Relaxed structures: Fm-3m GeTe(100) on R-3m CaCN2(01-12)

6 cells of GeTe(100) on 5 of CaCN2(01-12), with [01-3] along [4-3-11]; the film is strained by −2.5% and −4.6% in the plane and −0.1% along its normal. The learned potential PET-MAD placed the film on the substrate, for up to three pairs of terminations. DFT then relaxed up to 6 Å on each side of the interface, with the rest of the substrate held and the rest of the film rigid, and the same atoms of each slab alone.

The interface (35 C, 35 Ca, 48 Ge, 70 N and 48 Te atoms), relaxed in r2SCAN+rVV10:
236
Lattice="-7.3338 5.3789 0 -3.6669 -10.7578 0 0 0 56" pbc="T T F"
N -5.499 -9.076 7.03
N -9.165 -3.698 7.03
N -5.499 -3.697 7.03
N -1.832 -3.697 7.03
N -5.499 1.681 7.03
C -9.165 -4.857 7.394
C -5.498 -4.857 7.394
C -1.831 -4.857 7.394
C -5.498 0.521 7.394
C -1.831 0.521 7.394
Ca -7.33 -7.609 7.471
Ca -3.664 -7.609 7.471
Ca -7.33 -2.231 7.471
Ca -3.664 -2.231 7.471
Ca -7.33 3.148 7.471
N -9.164 -6.034 7.784
N -5.497 -6.034 7.784
N -9.164 -0.655 7.784
N -5.497 -0.655 7.784
N -1.83 -0.655 7.784
N -7.334 -7.792 9.872
N -3.667 -7.792 9.872
N -7.334 -2.413 9.872
N -3.667 -2.413 9.872
N -7.334 2.966 9.872
C -3.667 -8.927 10.332
Ca -9.166 -6.234 10.291
Ca -5.499 -6.234 10.291
C -7.334 -3.548 10.332
C -3.667 -3.548 10.332
Ca -9.165 -0.855 10.291
Ca -5.499 -0.855 10.291
Ca -1.832 -0.855 10.291
C -7.334 1.831 10.332
C -3.667 1.831 10.332
N -3.666 -10.062 10.794
N -7.333 -4.683 10.794
N -3.666 -4.683 10.794
N -7.333 0.696 10.794
N -3.666 0.696 10.794
N -9.167 -6.558 12.752
N -5.5 -6.558 12.752
N -9.167 -1.179 12.752
N -5.5 -1.179 12.752
N -1.833 -1.179 12.752
Ca -3.667 -10.379 13.236
C -5.5 -7.689 13.236
Ca -7.334 -5 13.236
Ca -3.667 -5 13.236
C -9.167 -2.31 13.236
C -5.5 -2.31 13.236
C -1.834 -2.31 13.236
Ca -7.334 0.379 13.236
Ca -3.667 0.379 13.236
C -5.5 3.069 13.236
N -5.5 -8.82 13.72
N -9.167 -3.441 13.72
N -5.5 -3.441 13.72
N -1.834 -3.441 13.72
N -5.5 1.938 13.72
N -3.667 -10.687 15.671
N -7.334 -5.308 15.671
N -3.667 -5.308 15.671
N -7.334 0.071 15.671
N -3.667 0.071 15.671
Ca -5.5 -9.129 16.155
C -7.334 -6.439 16.155
C -3.667 -6.439 16.155
Ca -9.167 -3.75 16.155
Ca -5.5 -3.75 16.155
Ca -1.834 -3.75 16.155
C -7.334 -1.06 16.155
C -3.667 -1.06 16.155
Ca -5.5 1.629 16.155
C -7.334 4.319 16.155
N -7.334 -7.57 16.639
N -3.667 -7.57 16.639
N -7.334 -2.191 16.639
N -3.667 -2.191 16.639
N -7.334 3.188 16.639
N -9.167 -4.058 18.59
N -5.5 -4.058 18.59
N -1.833 -4.058 18.59
N -5.5 1.321 18.59
N -1.833 1.321 18.59
Ca -7.334 -7.879 19.075
Ca -3.667 -7.879 19.075
C -9.167 -5.189 19.075
C -5.5 -5.189 19.075
C -1.834 -5.189 19.075
Ca -7.334 -2.5 19.075
Ca -3.667 -2.5 19.075
C -5.5 0.19 19.075
C -1.833 0.19 19.075
Ca -7.334 2.879 19.075
N -9.167 -6.32 19.559
N -5.5 -6.32 19.559
N -9.167 -0.941 19.559
N -5.5 -0.941 19.559
N -1.833 -0.941 19.559
N -3.684 -8.184 21.506
N -7.324 -2.792 21.511
N -3.641 -2.784 21.529
N -7.347 2.592 21.526
N -3.668 2.604 21.503
C -3.642 -3.939 21.95
C -3.65 -9.304 22.007
Ca -9.175 -6.614 21.968
Ca -5.507 -6.596 21.98
C -7.353 -3.929 21.973
Ca -9.174 -1.254 21.959
Ca -5.484 -1.237 21.986
Ca -1.826 -1.207 22.026
C -7.344 1.443 21.96
C -3.674 1.471 21.973
N -7.384 -5.066 22.436
N -3.646 -5.093 22.366
N -7.335 0.293 22.391
N -3.682 0.338 22.446
N -3.615 -10.425 22.51
N -5.493 -6.784 24.434
N -9.226 -1.586 24.432
N -5.463 3.919 24.409
N -1.818 -1.381 24.512
N -5.485 -1.312 24.455
C -5.485 -2.537 24.629
C -5.484 -7.982 24.734
C -1.832 -2.605 24.694
Ca -3.697 -5.247 24.811
N -5.489 -3.739 24.77
Ca -7.4 0.052 24.8
Ca -3.654 -10.631 24.939
Ca -7.263 -5.272 24.853
N -1.845 -3.806 24.865
Ca -3.667 0.163 24.882
C -5.6 2.818 24.907
N -5.474 -9.162 25.02
C -9.107 -2.646 25.017
N -5.734 1.7 25.427
N -9.001 -3.735 25.609
Ge -6.46 1.743 27.49
Ge -8.626 -3.63 27.772
Te -7.708 -1.059 27.937
Te -9.54 -6.424 27.994
Te -5.925 -4.685 27.977
Te -4.079 -8.234 28.109
Te -2.199 -2.865 28.118
Te -4.009 0.671 28.117
Ge -6.706 -7.303 28.245
Ge -2.968 -5.457 28.197
Ge -4.84 -1.978 28.247
Ge -1.182 -0.092 28.261
Ge -3.943 -8.202 30.934
Ge -5.878 -4.639 30.907
Ge -2.103 -2.827 30.918
Te -6.817 -7.372 31.028
Ge -9.492 -6.422 31.033
Te -3.16 -5.556 30.988
Te -4.986 -2 31.025
Ge -7.654 -1.037 30.987
Te -1.321 -0.181 31.04
Ge -4.035 0.737 31.033
Te -6.814 1.601 31.042
Te -8.653 -3.775 31.062
Te -4.077 -8.265 34.011
Ge -6.827 -7.369 34.011
Ge -3.16 -5.576 34.011
Te -5.91 -4.679 34.011
Ge -8.66 -3.783 34.011
Te -2.243 -2.886 34.011
Ge -4.994 -1.99 34.011
Te -7.744 -1.093 34.011
Ge -1.327 -0.197 34.011
Te -4.077 0.7 34.011
Ge -6.827 1.596 34.011
Te -5.91 4.285 34.011
Ge -4.077 -8.265 36.98
Te -6.827 -7.369 36.98
Te -3.16 -5.576 36.98
Ge -5.91 -4.679 36.98
Te -8.66 -3.783 36.98
Ge -2.243 -2.886 36.98
Te -4.994 -1.99 36.98
Ge -7.744 -1.093 36.98
Te -1.327 -0.197 36.98
Ge -4.077 0.7 36.98
Te -6.827 1.596 36.98
Ge -5.91 4.285 36.98
Te -4.077 -8.265 39.949
Ge -6.827 -7.369 39.949
Ge -3.16 -5.576 39.949
Te -5.91 -4.679 39.949
Ge -8.66 -3.783 39.949
Te -2.243 -2.886 39.949
Ge -4.994 -1.99 39.949
Te -7.744 -1.093 39.949
Ge -1.327 -0.197 39.949
Te -4.077 0.7 39.949
Ge -6.827 1.596 39.949
Te -5.91 4.285 39.949
Ge -4.077 -8.265 42.918
Te -6.827 -7.369 42.918
Te -3.16 -5.576 42.918
Ge -5.91 -4.679 42.918
Te -8.66 -3.783 42.918
Ge -2.243 -2.886 42.918
Te -4.994 -1.99 42.918
Ge -7.744 -1.093 42.918
Te -1.327 -0.197 42.918
Ge -4.077 0.7 42.918
Te -6.827 1.596 42.918
Ge -5.91 4.285 42.918
Te -4.025 -8.252 45.898
Te -9.525 -6.459 45.898
Te -5.858 -4.666 45.898
Te -2.191 -2.873 45.898
Te -7.692 -1.08 45.898
Te -4.025 0.713 45.898
Ge -6.872 -7.364 46.038
Ge -3.205 -5.571 46.038
Ge -8.705 -3.778 46.038
Ge -5.038 -1.985 46.038
Ge -1.371 -0.192 46.038
Ge -6.872 1.601 46.038
Ge -4.187 -8.272 48.679
Ge -6.021 -4.686 48.679
Ge -2.354 -2.893 48.679
Ge -7.854 -1.1 48.679
Ge -4.187 0.693 48.679
Ge -6.021 4.279 48.679
Te -6.747 -7.352 48.918
Te -3.08 -5.559 48.918
Te -8.58 -3.766 48.918
Te -4.913 -1.974 48.918
Te -1.247 -0.18 48.918
Te -6.747 1.612 48.918

The strained slab of Fm-3m GeTe(100) alone (48 Ge and 48 Te atoms), relaxed in r2SCAN+rVV10:
96
Lattice="-7.3338 5.3789 0 -3.6669 -10.7578 0 0 0 34.56" pbc="T T F"
Te -4.035 -8.219 6.802
Te -9.535 -6.425 6.803
Te -5.867 -4.633 6.803
Te -2.202 -2.84 6.802
Te -7.701 -1.045 6.803
Te -4.035 0.746 6.803
Ge -6.904 -7.368 7.061
Ge -3.236 -5.576 7.06
Ge -8.736 -3.781 7.061
Ge -5.071 -1.989 7.061
Ge -1.403 -0.197 7.06
Ge -6.904 1.598 7.061
Ge -4.127 -8.254 9.688
Ge -5.96 -4.668 9.688
Ge -2.293 -2.875 9.688
Ge -7.793 -1.082 9.688
Ge -4.127 0.711 9.688
Ge -5.96 4.297 9.688
Te -6.798 -7.332 9.831
Te -3.13 -5.539 9.831
Te -8.63 -3.746 9.831
Te -4.964 -1.954 9.831
Te -1.297 -0.161 9.831
Te -6.798 1.633 9.831
Te -4.039 -8.218 12.827
Ge -6.789 -7.321 12.827
Te -9.539 -6.425 12.827
Ge -3.122 -5.528 12.827
Te -5.872 -4.632 12.827
Ge -8.623 -3.735 12.827
Te -2.206 -2.839 12.827
Ge -4.956 -1.942 12.827
Te -7.706 -1.046 12.827
Ge -1.289 -0.15 12.827
Te -4.039 0.747 12.827
Ge -6.789 1.643 12.827
Ge -4.039 -8.218 15.796
Te -6.789 -7.321 15.796
Ge -9.539 -6.425 15.796
Te -3.122 -5.528 15.796
Ge -5.872 -4.632 15.796
Te -8.623 -3.735 15.796
Ge -2.206 -2.839 15.796
Te -4.956 -1.942 15.796
Ge -7.706 -1.046 15.796
Te -1.289 -0.15 15.796
Ge -4.039 0.747 15.796
Te -6.789 1.643 15.796
Te -4.039 -8.218 18.765
Ge -6.789 -7.321 18.765
Te -9.539 -6.425 18.765
Ge -3.122 -5.528 18.765
Te -5.872 -4.632 18.765
Ge -8.623 -3.735 18.765
Te -2.206 -2.839 18.765
Ge -4.956 -1.942 18.765
Te -7.706 -1.046 18.765
Ge -1.289 -0.15 18.765
Te -4.039 0.747 18.765
Ge -6.789 1.643 18.765
Ge -4.039 -8.218 21.734
Te -6.789 -7.321 21.734
Ge -9.539 -6.425 21.734
Te -3.122 -5.528 21.734
Ge -5.872 -4.632 21.734
Te -8.623 -3.735 21.734
Ge -2.206 -2.839 21.734
Te -4.956 -1.942 21.734
Ge -7.706 -1.046 21.734
Te -1.289 -0.15 21.734
Ge -4.039 0.747 21.734
Te -6.789 1.643 21.734
Te -3.987 -8.205 24.715
Te -9.487 -6.412 24.715
Te -5.821 -4.619 24.715
Te -2.154 -2.826 24.715
Te -7.654 -1.033 24.715
Te -3.987 0.76 24.715
Ge -6.834 -7.316 24.855
Ge -3.167 -5.523 24.855
Ge -8.667 -3.73 24.855
Ge -5 -1.938 24.855
Ge -1.333 -0.144 24.855
Ge -6.834 1.648 24.855
Ge -4.149 -8.224 27.495
Ge -5.983 -4.638 27.495
Ge -2.316 -2.845 27.495
Ge -7.816 -1.052 27.495
Ge -4.149 0.741 27.495
Ge -5.983 4.327 27.495
Te -6.709 -7.305 27.734
Te -3.042 -5.512 27.734
Te -8.543 -3.719 27.734
Te -4.876 -1.926 27.734
Te -1.209 -0.133 27.734
Te -6.709 1.66 27.734
